Relaxed crystal structures

CuHg2AlTe4 (Pmn21), relaxed in r2SCAN+rVV10:
{"group": "Pmn2_1", "cell": {"a": 8.758, "b": 7.67, "c": 7.291}, "sites": [["Cu", "2a", 0, 0.1577, 0], ["Hg", "4b", 0.2475, 0.3282, 0.4918], ["Al", "2a", 0, 0.8324, 0.4999], ["Te", "2a", 0, 0.1446, 0.6475], ["Te", "2a", 0, 0.8524, 0.1398], ["Te", "4b", 0.244, 0.3191, 0.1053]]}

CuHg2AlTe4 (I-4), relaxed in r2SCAN+rVV10:
{"group": "I-4", "cell": {"a": 6.282, "c": 12.389}, "sites": [["Hg", "2a", 0, 0, 0], ["Hg", "2c", 0, 0.5, 0.25], ["Cu", "2d", 0, 0.5, 0.75], ["Al", "2b", 0, 0, 0.5], ["Te", "8g", 0.2824, 0.246, 0.1279]]}

CuAlTeS (Cc), relaxed in r2SCAN+rVV10:
{"group": "Cc", "cell": {"a": 7.97, "b": 7.964, "c": 6.809, "beta": 124.72}, "sites": [["Cu", "4a", 0, 0.1514, 0], ["Al", "4a", 0.0454, 0.394, 0.4985], ["Te", "4a", 0.1479, 0.1204, 0.7499], ["S", "4a", 0.1508, 0.3784, 0.2489]]}

CuAlTeS (I212121), relaxed in r2SCAN+rVV10:
{"group": "I2_12_12_1", "cell": {"a": 5.662, "b": 5.656, "c": 11.161}, "sites": [["Cu", "4c", 0, 0.25, 0.3503], ["Al", "4c", 0, 0.25, 0.8605], ["S", "4a", 0.2628, 0, 0.25], ["Te", "4b", 0.25, 0.5135, 0]]}
